Relaxed point defects in Hf2In (P63/mmc)

Each is one defect in a periodic cell, named by the atoms that it adds and removes. Nearby atoms may have rearranged, and its site needn't be the most stable one. Unless it was free, the lattice is the bulk crystal's, which may come from another functional.

One interstitial O atom (Hf32In16O), relaxed in r2SCAN with the lattice free:
49
Lattice="-4.9428 -8.7794 0.0001 -9.8856 0 0 0 -0.0001 -12.0238" pbc="T T T"
O -9.898 -7.748 -10.526
Hf -12.139 -7.266 -10.526
Hf -7.657 -7.266 -10.526
In -4.955 -5.959 -10.526
In -9.898 -5.383 -10.526
Hf -4.955 -3.022 -10.526
Hf -9.898 -2.653 -10.526
In -7.377 -1.428 -10.526
In -2.533 -1.428 -10.526
Hf -4.955 -8.752 -9.016
Hf -7.416 -4.418 -9.014
Hf -2.495 -4.418 -9.014
Hf -4.955 -0.255 -8.897
In -12.346 -7.346 -7.531
In -7.45 -7.346 -7.531
Hf -4.955 -5.865 -7.507
Hf -9.898 -5.816 -7.509
In -4.955 -2.975 -7.485
In -9.898 -2.935 -7.525
Hf -7.448 -1.474 -7.509
Hf -2.463 -1.474 -7.509
Hf -9.898 -8.765 -6.031
Hf -12.365 -4.411 -6.016
Hf -7.432 -4.412 -6.016
Hf -0.013 -0.011 -6.028
Hf -12.348 -7.344 -4.514
Hf -7.449 -7.344 -4.514
In -4.955 -5.89 -4.514
In -9.898 -5.825 -4.514
Hf -4.955 -2.994 -4.514
Hf -9.898 -2.918 -4.514
In -7.409 -1.472 -4.514
In -2.502 -1.472 -4.514
Hf -9.898 -8.764 -2.997
Hf -12.365 -4.411 -3.012
Hf -7.432 -4.411 -3.012
Hf -0.013 -0.01 -3
In -12.346 -7.346 -1.497
In -7.45 -7.346 -1.497
Hf -4.955 -5.865 -1.521
Hf -9.898 -5.816 -1.518
In -4.955 -2.974 -1.543
In -9.898 -2.935 -1.503
Hf -7.448 -1.474 -1.519
Hf -2.463 -1.474 -1.519
Hf -4.955 -0.255 -0.131
Hf -4.955 -8.752 -0.012
Hf -7.416 -4.418 -0.014
Hf -2.495 -4.418 -0.014
